Relaxed point defects in V3C2 (Cmcm)

Each is one defect in a periodic cell, named by the atoms that it adds and removes. Nearby atoms may have rearranged, and its site needn't be the most stable one. Unless it was free, the lattice is the bulk crystal's, which may come from another functional.

One interstitial H atom (C20HV30), relaxed in r2SCAN with the lattice free:
51
Lattice="0 9.3948 0 -1.4615 14.0922 -7.0866 -4.3852 -32.8817 14.1733" pbc="T T T"
V -1.459 17.468 -6.566
C -1.458 11.622 -5.325
V -1.462 14.932 -5.321
V -1.458 8.08 -4.061
C -1.469 14.083 -3.558
V -1.461 10.699 -3.037
C -2.927 2.454 -1.779
V -1.47 3.837 -1.777
C -1.461 7.165 -1.775
V -2.921 8.547 -1.776
V -1.459 1.306 -0.517
V -2.921 6 -0.522
C -2.921 -0.005 -0.005
C -1.469 4.687 0.007
V -1.459 -1.314 0.509
V -2.922 3.38 0.512
V -1.462 -3.856 1.77
C -2.92 -2.468 1.767
V -2.92 0.835 1.767
C -1.46 2.223 1.763
V -2.918 -6.015 3.023
V -4.381 -1.314 3.026
V -1.461 -1.318 3.025
C -4.371 -4.707 3.528
C -1.46 -4.704 3.54
C -2.92 -0.005 3.54
V -4.381 -8.089 4.052
V -1.46 -8.092 4.057
V -2.92 -3.395 4.057
C -4.379 -11.625 5.31
V -2.92 -10.242 5.311
C -2.913 -6.941 5.314
V -4.371 -5.557 5.312
V -2.919 -12.79 6.565
V -4.38 -8.091 6.571
C -4.372 -14.102 7.093
C -5.844 -9.401 7.082
C -2.919 -9.401 7.082
V -2.918 -15.41 7.596
V -4.382 -10.71 7.596
V -2.917 -17.948 8.852
C -4.382 -16.563 8.86
V -4.379 -13.252 8.856
C -2.919 -11.869 8.859
V -4.382 -20.112 10.101
C -4.382 -23.493 10.626
V -4.382 -17.456 11.067
H -4.382 -27.916 12.397
V -4.382 -24.334 12.397
C -4.382 -21.037 12.397
V -4.382 -26.85 13.727

One interstitial Li atom (C32LiV48), relaxed in r2SCAN with the lattice free:
81
Lattice="-5.8635 0 -7.0874 -5.8635 0 7.0874 5.8635 9.4312 0" pbc="T T T"
V -5.906 0.802 -5.32
C -4.397 2.071 -5.32
Li -4.397 3.842 -5.32
V -1.45 5.572 -5.32
C -2.882 7.028 -5.32
V 1.467 8.106 -4.063
V -1.463 8.11 -4.047
V -5.964 3.324 -3.937
V -2.83 3.324 -3.937
C -4.397 4.693 -3.622
C -1.448 4.723 -3.548
C -0.005 9.416 -3.541
V -7.34 1.3 -3.021
V -4.397 1.297 -3.044
V -2.94 6.028 -3.037
V -0.003 6.026 -3.028
C -5.857 2.468 -1.806
C -2.936 2.468 -1.806
V -7.328 3.862 -1.776
V -4.397 3.878 -1.798
V -1.465 3.862 -1.776
C -4.397 7.19 -1.819
C -1.465 7.194 -1.776
V -2.933 8.579 -1.779
V 0.003 8.579 -1.774
V 2.931 8.579 -1.774
C 0.006 2.468 -1.746
C 1.467 7.19 -1.733
V -10.26 1.297 -0.508
V -7.316 1.3 -0.531
V -4.397 1.325 -0.521
V -1.477 1.3 -0.531
V -5.866 6.026 -0.524
V -2.927 6.026 -0.524
V 0.01 6.028 -0.515
V 2.923 6.028 -0.515
C -5.859 0.003 -0.007
C -2.934 0.003 -0.007
C -7.312 4.723 -0.004
C -4.397 4.721 -0.017
C -1.481 4.723 -0.004
C -2.925 9.416 -0.011
C 1.467 4.693 0.07
V -8.693 3.324 0.385
V -0.1 3.324 0.385
V -5.846 3.406 0.517
V -2.947 3.406 0.517
V -4.397 8.106 0.511
V -1.466 8.11 0.495
V 4.4 8.11 0.495
V 1.467 8.158 0.486
V -8.75 0.802 1.768
V -5.857 0.845 1.768
V -2.936 0.845 1.768
C -7.319 2.242 1.768
C -4.397 2.235 1.768
C -1.474 2.242 1.768
V -4.397 5.56 1.768
V -1.48 5.572 1.768
V 1.467 5.816 1.768
C -5.857 6.949 1.768
C -2.936 6.949 1.768
C -0.047 7.028 1.768
V -5.846 3.406 3.018
V -2.947 3.406 3.018
V -1.466 8.11 3.04
V 1.467 8.158 3.049
C -5.859 0.003 3.543
C -2.934 0.003 3.543
C -1.481 4.723 3.539
C -2.925 9.416 3.546
C -4.397 4.721 3.552
V -7.316 1.3 4.066
V -4.397 1.325 4.057
V -2.927 6.026 4.06
V 0.01 6.028 4.051
C -2.936 2.468 5.341
V -4.397 3.878 5.333
C -1.465 7.194 5.311
V 0.003 8.579 5.309
C -0.005 9.416 7.076

One interstitial He atom (C32HeV48), relaxed in r2SCAN with the lattice free:
81
Lattice="-5.8457 -0.0001 -7.0923 -5.8457 -0.0001 7.0923 5.8458 9.4113 0" pbc="T T T"
V -5.853 0.84 -5.319
C -4.394 2.222 -5.319
He -2.936 4.185 -5.319
V -1.373 5.637 -5.319
C -2.935 6.918 -5.319
V -5.848 3.399 -4.081
V -1.469 8.105 -4.051
V 1.454 8.098 -4.057
V -2.936 3.261 -3.839
C -4.397 4.699 -3.565
C -1.474 4.699 -3.565
C -0.013 9.405 -3.55
C 2.91 9.408 -3.536
V -2.936 6.01 -3.054
V -7.323 1.311 -3.044
V -4.402 1.296 -3.013
V -0.009 6.015 -3.013
C -5.859 2.457 -1.773
C -0.013 2.458 -1.773
V -7.309 3.855 -1.774
V -4.408 3.855 -1.772
V -1.464 3.855 -1.772
C -4.397 7.178 -1.791
C -1.474 7.178 -1.792
C 1.448 7.178 -1.755
V -2.936 8.56 -1.781
V -0.013 8.57 -1.773
V 2.91 8.56 -1.766
C -2.936 2.452 -1.709
V -10.248 1.296 -0.533
V -7.315 1.296 -0.533
V -4.394 1.311 -0.502
V -1.477 1.311 -0.502
V -5.855 6.015 -0.533
V -2.936 6.017 -0.527
V -0.016 6.015 -0.533
V 2.91 6.01 -0.492
C -7.319 4.699 0.019
C -4.397 4.707 -0.003
C -1.474 4.708 -0.003
C 1.448 4.699 0.019
C -2.935 9.408 -0.01
C -0.012 9.405 0.003
C 2.91 9.404 0.006
C 5.833 9.405 0.003
V -8.781 3.261 0.293
V -5.869 3.399 0.534
V -2.935 3.395 0.5
V -0.002 3.399 0.534
V -4.392 8.098 0.511
V -1.479 8.098 0.51
V 1.443 8.105 0.505
V 4.377 8.105 0.505
V -8.781 0.831 1.773
V -5.864 0.84 1.773
V -2.935 0.845 1.773
C -7.323 2.222 1.773
C -4.4 2.226 1.773
C -1.471 2.227 1.773
V -4.379 5.551 1.773
V -1.491 5.552 1.773
V 1.348 5.637 1.773
C -2.935 6.947 1.773
C -5.827 6.981 1.773
C -0.043 6.981 1.773
V -5.869 3.399 3.012
V -2.935 3.395 3.046
V -1.479 8.098 3.036
V 1.443 8.105 3.042
C -4.397 4.707 3.549
C -1.474 4.708 3.549
C -0.012 9.405 3.543
C 2.91 9.404 3.54
V -4.394 1.311 4.048
V -7.315 1.296 4.079
V -2.936 6.017 4.073
V -0.016 6.015 4.079
C -2.936 2.452 5.255
V -4.408 3.855 5.318
C -1.474 7.178 5.338
V -0.013 8.57 5.319

One interstitial N atom (C32NV48), relaxed in r2SCAN with the lattice free:
81
Lattice="-5.8437 0.0185 -7.123 -5.8437 -0.0185 7.123 5.8437 9.404 -0.0246" pbc="T T T"
C -4.379 2.243 -5.373
V -1.459 5.566 -5.392
C -2.923 6.944 -5.43
V -5.833 0.847 -5.35
V -2.923 3.484 -4.259
V -5.86 3.412 -4.133
V -1.455 8.094 -4.11
V 1.462 8.1 -4.116
C -4.399 4.723 -3.601
C -1.446 4.723 -3.601
C -2.923 9.399 -3.587
C -0.022 9.39 -3.603
V -4.42 1.327 -3.148
V -2.923 6.019 -3.069
V -0.006 6.015 -3.074
V -7.302 1.305 -3.047
N -2.923 2.598 -2.569
C -5.831 2.43 -1.779
C -0.014 2.43 -1.779
V -4.376 3.818 -1.813
V -1.469 3.818 -1.813
V -7.268 3.857 -1.815
C -4.386 7.171 -1.814
C -1.459 7.171 -1.814
C 1.465 7.18 -1.81
V -2.923 8.554 -1.818
V -0.001 8.564 -1.815
V 2.921 8.57 -1.813
C -2.923 2.439 -1.196
V -2.923 6.009 -0.56
V 2.921 6.026 -0.553
V -10.233 1.3 -0.535
V -7.3 1.3 -0.535
V -5.839 6.016 -0.546
V -0.007 6.016 -0.546
V -4.412 1.29 -0.405
V -1.433 1.29 -0.405
C -7.306 4.709 -0.046
C -4.392 4.701 -0.036
C -1.453 4.701 -0.036
C 1.461 4.709 -0.046
C -5.813 9.37 -0.025
C -2.923 9.391 -0.047
C -0.032 9.37 -0.025
C 2.921 9.373 -0.007
V -8.766 3.388 0.41
V -5.855 3.39 0.496
V 0.01 3.39 0.496
V -4.38 8.074 0.478
V -1.465 8.074 0.478
V 1.453 8.075 0.486
V 4.389 8.075 0.486
V -2.923 3.429 0.557
V -8.766 0.824 1.743
C -7.31 2.225 1.75
C -4.383 2.219 1.725
C -1.462 2.219 1.725
V 1.458 5.547 1.731
C -5.842 6.935 1.731
C -0.003 6.935 1.731
V -5.855 0.828 1.773
V -2.923 0.825 1.79
V -4.388 5.544 1.756
V -1.457 5.544 1.756
C -2.923 6.925 1.802
V -5.829 3.394 2.99
V -1.463 8.082 3.007
V 1.453 8.075 3.013
V -2.923 3.367 3.08
C -8.766 -0.003 3.547
C -4.379 4.696 3.536
C -1.466 4.696 3.536
C 0.02 9.371 3.52
V -7.269 1.308 3.975
V -2.923 6.01 4.035
V 0.004 5.997 4.049
V -4.387 1.286 4.076
C -2.923 2.474 5.326
V -4.421 3.838 5.308
C -1.466 7.161 5.313
V 0 8.546 5.308

One interstitial O atom (C32OV48), relaxed in r2SCAN with the lattice free:
81
Lattice="-5.8441 0 -7.121 -5.8441 0 7.121 5.8441 9.4106 0" pbc="T T T"
V -5.861 0.856 -5.373
C -4.381 2.243 -5.419
V -1.459 5.532 -5.345
C -2.919 6.922 -5.328
V 1.463 8.09 -4.164
V -5.845 3.401 -4.105
V -2.918 3.401 -4.105
V -1.457 8.072 -4.059
C -4.381 4.696 -3.57
C -1.46 4.704 -3.561
C -2.915 9.401 -3.553
C -0.022 9.387 -3.626
V -4.381 1.399 -3.256
V -0.002 6.016 -3.052
V -7.291 1.298 -3.03
V -2.921 6.007 -3.05
O -4.381 0.348 -1.784
C -5.867 2.5 -1.784
C -2.896 2.5 -1.784
C 0.002 2.473 -1.784
V -7.305 3.869 -1.784
V -4.381 3.862 -1.784
V -1.457 3.869 -1.784
C -1.492 7.131 -1.784
C 1.463 7.103 -1.784
C -4.381 7.16 -1.784
V 0.022 8.538 -1.784
V 2.903 8.538 -1.784
V -2.925 8.553 -1.784
V -10.225 1.313 -0.501
V -7.291 1.298 -0.539
V -1.472 1.298 -0.539
V -5.842 6.007 -0.519
V -2.921 6.007 -0.519
V -0.002 6.016 -0.517
V 2.928 6.016 -0.517
V -4.381 1.399 -0.312
C -7.303 4.704 -0.008
C -4.381 4.696 0.001
C -1.46 4.704 -0.008
C 1.463 4.703 -0.008
C -2.915 9.401 -0.016
C -0.022 9.387 0.057
C 2.948 9.387 0.057
V -8.763 3.395 0.49
V -5.845 3.401 0.536
V -2.918 3.401 0.536
V 0 3.395 0.49
V -4.381 8.087 0.499
V -1.457 8.072 0.49
V 4.383 8.072 0.49
V 1.463 8.09 0.595
V -8.746 0.856 1.748
V -5.861 0.856 1.804
V -2.902 0.856 1.804
C -7.303 2.254 1.776
C -1.459 2.254 1.776
V -4.381 5.535 1.779
V -1.459 5.532 1.776
V 1.463 5.535 1.773
C -5.844 6.922 1.759
C -2.919 6.922 1.759
C 0 6.922 1.793
C -4.381 2.243 1.85
V -5.844 3.395 3.062
V -2.919 3.395 3.062
V -1.461 8.072 3.062
V 1.463 8.087 3.053
C -2.896 9.387 3.495
C -4.381 4.703 3.56
C -1.459 4.704 3.56
C -0.003 9.401 3.568
V -7.316 1.298 4.091
V -4.381 1.313 4.053
V -2.916 6.016 4.069
V 0.002 6.007 4.071
C -2.921 2.473 5.336
V -4.381 3.859 5.336
C -1.427 7.131 5.337
V 0.007 8.553 5.337
C -0.003 9.401 7.105

One interstitial B atom (BC32V48), relaxed in r2SCAN with the lattice free:
81
Lattice="-5.8442 0.0584 -7.1422 -5.8442 -0.0584 7.1422 5.8442 9.4051 -0.0775" pbc="T T T"
V -1.471 5.609 -5.461
V -5.878 0.904 -5.369
C -4.382 2.278 -5.435
C -2.923 7 -5.442
V -5.853 3.451 -4.181
V -2.912 3.451 -4.181
V -1.458 8.143 -4.191
V 1.462 8.131 -4.182
C -4.382 4.754 -3.681
C -1.464 4.755 -3.67
C -5.838 0.036 -3.588
C -2.901 9.421 -3.631
V 0.007 6.043 -3.157
V -2.914 6.055 -3.156
V -4.382 1.361 -3.111
V -7.281 1.322 -3.027
V -7.348 3.885 -1.894
V -4.382 3.901 -1.906
V -1.416 3.885 -1.894
C -4.382 7.197 -1.858
C -1.45 7.191 -1.868
C 1.462 7.203 -1.921
V 0.002 8.584 -1.879
V 2.922 8.584 -1.879
C -5.85 2.512 -1.824
C -2.914 2.512 -1.824
V -2.906 8.562 -1.849
C -8.776 2.469 -1.709
C 0.012 2.469 -1.709
V -4.382 1.332 -0.593
V -5.857 6.052 -0.625
V -2.908 6.052 -0.625
V 0.016 6.051 -0.619
V 2.908 6.051 -0.619
V -7.307 1.329 -0.538
V -1.458 1.329 -0.538
V -10.226 1.325 -0.415
C -4.382 4.762 -0.159
C 1.462 4.723 -0.093
C -7.352 4.764 -0.121
C -1.412 4.764 -0.121
C -2.913 9.403 -0.072
C 5.838 9.403 -0.072
C -5.837 0.024 -0.01
C -2.927 0.024 -0.01
V -5.916 3.459 0.262
V -2.849 3.459 0.262
V -8.766 3.405 0.433
V 0.002 3.405 0.433
V -4.382 8.087 0.44
V -1.444 8.109 0.438
V 1.462 8.124 0.442
V 4.369 8.109 0.438
B -4.382 2.494 1.27
C -7.297 2.269 1.656
C -1.467 2.269 1.656
V -4.382 5.506 1.666
V -1.449 5.551 1.681
V 1.462 5.554 1.69
C -5.837 6.919 1.676
C -2.927 6.919 1.676
C 0.003 6.942 1.7
V -8.73 0.846 1.773
V -5.835 0.873 1.796
V -2.929 0.873 1.796
C -4.382 2.016 2.644
V -5.852 3.396 2.917
V -2.912 3.396 2.917
V -1.462 8.085 2.951
V 1.462 8.071 2.967
C -4.382 4.685 3.483
C -1.456 4.697 3.472
C -0.019 9.363 3.512
C -8.77 -0.022 3.555
V -2.928 5.985 3.985
V -0.006 5.997 3.986
V -7.328 1.264 4.115
V -4.382 1.174 4.251
V -4.382 3.813 5.291
C -1.47 7.133 5.274
V -0.014 8.504 5.293

One interstitial F atom (C32FV48), relaxed in r2SCAN with the lattice free:
81
Lattice="-5.8464 0 -7.1231 -5.8464 0 7.1231 5.8464 9.4112 0" pbc="T T T"
V -5.856 0.828 -5.347
C -4.411 2.199 -5.347
F -2.936 4.313 -5.347
V -1.403 5.6 -5.347
C -2.936 6.941 -5.347
V -5.843 3.4 -4.105
V -1.463 8.092 -4.073
V 1.453 8.099 -4.081
V -2.936 3.259 -3.8
C -2.936 -0.001 -3.557
C -0.01 9.402 -3.57
C -4.416 4.714 -3.528
C -1.455 4.714 -3.528
V -7.321 1.302 -3.075
V -4.4 1.291 -3.019
V -2.936 6.016 -3.007
V -0.007 6.027 -3.049
C -5.859 2.442 -1.785
C -0.012 2.442 -1.785
V -7.302 3.842 -1.811
V -4.416 3.842 -1.759
V -1.455 3.842 -1.759
C -4.399 7.183 -1.791
C -1.472 7.183 -1.791
C 1.448 7.183 -1.779
V -2.936 8.567 -1.792
V -0.012 8.576 -1.785
V 2.911 8.567 -1.778
C -2.936 2.442 -1.683
V -10.247 1.291 -0.551
V -7.317 1.291 -0.551
V 2.911 6.016 -0.563
V -4.396 1.302 -0.495
V -1.475 1.302 -0.495
V -5.854 6.027 -0.521
V -2.936 6.02 -0.515
V -0.018 6.027 -0.521
C -8.782 -0.001 -0.013
C -7.302 4.714 -0.042
C -4.399 4.707 0.004
C -1.472 4.707 0.004
C 1.431 4.714 -0.042
C -0.014 9.402 0
C 2.911 9.395 0.005
C 5.836 9.402 0
V -8.782 3.259 0.23
V -5.874 3.4 0.535
V -2.936 3.386 0.492
V 0.003 3.4 0.535
V -4.394 8.099 0.511
V -1.477 8.099 0.511
V 1.438 8.092 0.503
V 4.384 8.092 0.503
V -8.782 0.835 1.777
V -5.861 0.828 1.777
V -2.936 0.835 1.777
C -7.306 2.199 1.777
C -4.399 2.219 1.777
C -1.472 2.219 1.777
V -4.389 5.552 1.777
V -1.482 5.552 1.777
V 1.379 5.6 1.777
C -2.936 6.946 1.777
C -5.822 6.989 1.777
C -0.049 6.989 1.777
V -5.874 3.4 3.018
V -1.477 8.099 3.042
V 1.438 8.091 3.05
V -2.936 3.386 3.061
C -4.399 4.707 3.55
C -1.472 4.707 3.55
C 2.911 9.395 3.548
C -0.014 9.402 3.553
V -4.396 1.302 4.048
V -7.317 1.291 4.104
V -2.936 6.02 4.068
V -0.018 6.027 4.074
C -2.936 2.442 5.237
V -4.416 3.842 5.312
C -1.472 7.183 5.344
V -0.012 8.576 5.338

One interstitial P atom (C32PV48), relaxed in r2SCAN with the lattice free:
81
Lattice="-5.8804 0.0326 -7.102 -5.8805 -0.0326 7.102 5.8804 9.4526 -0.0431" pbc="T T T"
V -5.914 0.889 -5.358
V -1.466 5.642 -5.374
C -2.946 7.002 -5.379
C -4.429 2.296 -5.333
V -5.917 3.487 -4.164
V -2.946 3.516 -4.125
V -1.479 8.182 -4.106
V 1.476 8.195 -4.096
C -5.927 0.034 -3.56
C -4.442 4.802 -3.615
C -1.45 4.802 -3.615
C -2.946 0.142 -3.424
V -4.598 1.464 -3.203
V -2.946 6.097 -3.079
V 0.023 6.1 -3.102
V -7.385 1.348 -3.007
C -2.946 0.903 -2.097
C -5.94 2.492 -1.812
C 0.048 2.492 -1.812
P -2.946 2.666 -1.849
V -7.381 3.909 -1.814
V -4.64 4.038 -1.828
V -1.252 4.038 -1.828
C -4.409 7.237 -1.82
C -1.483 7.237 -1.82
C 1.438 7.192 -1.782
V -2.946 8.632 -1.81
V -0.034 8.609 -1.823
V 2.935 8.475 -1.749
V -2.946 6.088 -0.562
V -10.293 1.338 -0.511
V -7.36 1.338 -0.511
V -4.408 1.292 -0.509
V -1.484 1.292 -0.509
V 2.935 6.037 -0.522
V -5.895 6.078 -0.537
V 0.003 6.078 -0.537
C -8.826 0.031 0.022
C -5.898 0.006 -0.015
C -7.361 4.742 -0.033
C 1.469 4.742 -0.033
C -4.421 4.777 -0.027
C -1.471 4.777 -0.027
C 2.935 9.385 0.058
V -8.826 3.422 0.468
V -5.89 3.433 0.492
V -0.002 3.433 0.492
V -2.946 3.458 0.453
V 1.445 8.118 0.472
V 4.424 8.118 0.472
V -4.407 8.169 0.488
V -1.485 8.169 0.488
C -4.411 2.266 1.647
C -1.481 2.266 1.647
V -5.858 0.857 1.744
V -4.404 5.626 1.738
V -1.488 5.626 1.738
V 1.455 5.61 1.728
V -8.826 0.883 1.802
V -2.946 0.885 1.762
C -7.343 2.264 1.769
C -5.882 6.99 1.754
C -2.946 7.023 1.793
C -0.01 6.99 1.754
V -5.855 3.454 2.938
V -2.946 3.428 2.978
V 1.468 8.15 2.996
V -1.487 8.163 3.006
C -5.845 0.002 3.542
C -2.946 -0.001 3.544
C -4.394 4.741 3.503
C -1.498 4.741 3.503
V -7.174 1.432 3.899
V -2.946 6.036 4.017
V -0.034 6.067 4
V -4.387 1.315 4.095
C -2.946 2.475 5.337
V -4.392 3.877 5.288
C -1.449 7.159 5.32
V 0.023 8.577 5.279
C -5.875 -0.027 7.087

One interstitial S atom (C32SV48), relaxed in r2SCAN with the lattice free:
81
Lattice="-5.8644 0.0333 -7.1531 -5.8646 -0.0328 7.1529 5.8648 9.4626 -0.0396" pbc="T T T"
V -5.868 0.835 -5.381
V -1.44 5.575 -5.412
C -2.911 6.994 -5.423
C -4.397 2.211 -5.348
V -5.967 3.319 -4.153
V -2.826 3.319 -4.153
V -1.436 8.161 -4.216
V 1.468 8.119 -4.094
C -1.408 4.692 -3.615
C 0.011 9.448 -3.628
S -4.397 4.794 -3.502
V -2.707 6.198 -3.246
V -7.333 1.278 -3.068
V -4.397 1.283 -3.093
V 0.024 6.009 -3.048
C -4.397 7.316 -2.593
V -2.928 8.568 -1.859
C -5.888 2.408 -1.798
C -2.905 2.408 -1.798
C 0.004 2.444 -1.78
V -7.342 3.83 -1.82
V -1.451 3.829 -1.82
C -1.463 7.16 -1.753
C 1.468 7.211 -1.817
V -0.025 8.583 -1.847
V 2.961 8.583 -1.847
V -4.397 3.695 -1.687
C -4.397 7.193 -1.202
V -0.005 6.001 -0.564
V 2.941 6.001 -0.564
V -10.261 1.282 -0.542
V -7.342 1.281 -0.536
V -4.397 1.266 -0.531
V -1.451 1.28 -0.536
V -5.892 6.012 -0.421
V -2.901 6.012 -0.421
C -2.924 9.433 -0.062
C -0.001 9.431 -0.074
C 2.937 9.431 -0.074
C -7.357 4.663 -0.032
C -4.397 4.681 0.005
C -1.436 4.662 -0.032
C 1.468 4.673 -0.047
V -1.455 8.109 0.448
V 1.468 8.114 0.372
V 4.391 8.109 0.448
V -8.791 3.358 0.484
V -5.874 3.37 0.519
V -2.919 3.37 0.519
V -0.003 3.358 0.484
V -4.397 8.147 0.527
V -5.867 0.82 1.743
V -2.927 0.82 1.743
C -7.326 2.197 1.732
C -4.397 2.191 1.707
C -1.468 2.197 1.732
V -1.489 5.542 1.741
V 1.468 5.618 1.653
C -5.854 6.945 1.655
C -2.939 6.945 1.655
C -0.017 6.96 1.73
V -8.79 0.802 1.772
V -4.397 5.535 1.781
V -1.492 8.128 2.937
V 1.468 8.183 2.884
V -5.852 3.362 3.014
V -2.941 3.362 3.014
C -1.521 4.659 3.538
C -2.94 9.415 3.525
C -0.015 9.434 3.494
C 2.951 9.433 3.494
C -4.397 4.664 3.56
V -0.221 6.165 3.907
V -7.325 1.245 4.085
V -4.397 1.262 4.08
V -2.952 5.976 4.105
V -4.397 3.797 5.339
V 0 8.535 5.294
C -2.933 2.411 5.373
C -1.465 7.126 5.4
C -0.005 9.4 7.092

One interstitial Cl atom (C32ClV48), relaxed in r2SCAN with the lattice free:
81
Lattice="-5.863 0.0012 -7.1562 -5.863 0.0012 7.1562 5.8611 9.4404 0" pbc="T T T"
V -5.811 0.828 -5.378
C -4.343 2.222 -5.363
V -1.418 5.601 -5.348
C -2.885 6.963 -5.326
V -5.805 3.448 -4.216
V -1.409 8.11 -4.116
V 1.51 8.105 -4.1
V -2.876 3.397 -4.038
C -4.344 4.735 -3.605
C -1.415 4.726 -3.575
C -2.906 9.404 -3.597
C 0.078 9.413 -3.581
V -7.322 1.287 -3.292
V -4.277 1.293 -3.154
V -2.882 6.038 -3.068
V 0.052 6.033 -3.065
Cl -5.853 2.332 -1.797
C -2.87 2.479 -1.797
V -1.377 3.863 -1.797
V -7.411 3.997 -1.797
V -4.266 3.976 -1.797
C -4.353 7.193 -1.797
C -1.422 7.194 -1.797
C 1.515 7.189 -1.797
V -2.898 8.57 -1.797
V 0.054 8.562 -1.797
V 2.99 8.569 -1.797
C -8.738 2.548 -1.093
V -1.402 1.295 -0.545
V -5.82 6.038 -0.518
V -2.882 6.038 -0.525
V 0.052 6.033 -0.528
V 2.974 6.033 -0.531
V -10.247 1.293 -0.433
V -4.277 1.293 -0.44
V -7.322 1.287 -0.302
C -7.276 4.748 0.036
C -4.344 4.735 0.011
C -1.415 4.726 -0.019
C 1.499 4.73 0.001
C -5.836 9.404 -0.001
C -2.906 9.404 0.003
C 0.078 9.413 -0.013
C 3.006 9.404 -0.018
V -2.876 3.397 0.445
V 0.034 3.417 0.538
V -4.349 8.114 0.515
V -1.409 8.11 0.522
V 1.51 8.105 0.506
V 4.448 8.115 0.511
V -5.805 3.448 0.622
V -8.755 3.466 0.62
C -2.885 6.963 1.733
C 0.049 6.972 1.735
V -8.744 0.826 1.808
V -5.811 0.828 1.784
V -2.881 0.825 1.755
C -7.28 2.232 1.758
C -4.343 2.222 1.769
C -1.417 2.231 1.804
V -4.351 5.598 1.777
V -1.418 5.601 1.754
V 1.512 5.596 1.786
C -5.814 6.973 1.827
V -2.892 3.465 2.942
V -5.829 3.418 3.025
V 1.514 8.113 3.048
V -1.415 8.116 3.051
C -1.413 4.747 3.527
C -4.364 4.731 3.561
C -2.857 9.406 3.58
C 0.027 9.403 3.563
V -4.384 1.292 3.995
V -7.265 1.297 4.107
V -2.889 6.035 4.093
V 0.043 6.037 4.08
C -2.875 2.546 4.655
C -5.797 2.432 5.359
V -4.341 3.837 5.359
C -1.409 7.189 5.359
V 0.047 8.582 5.359
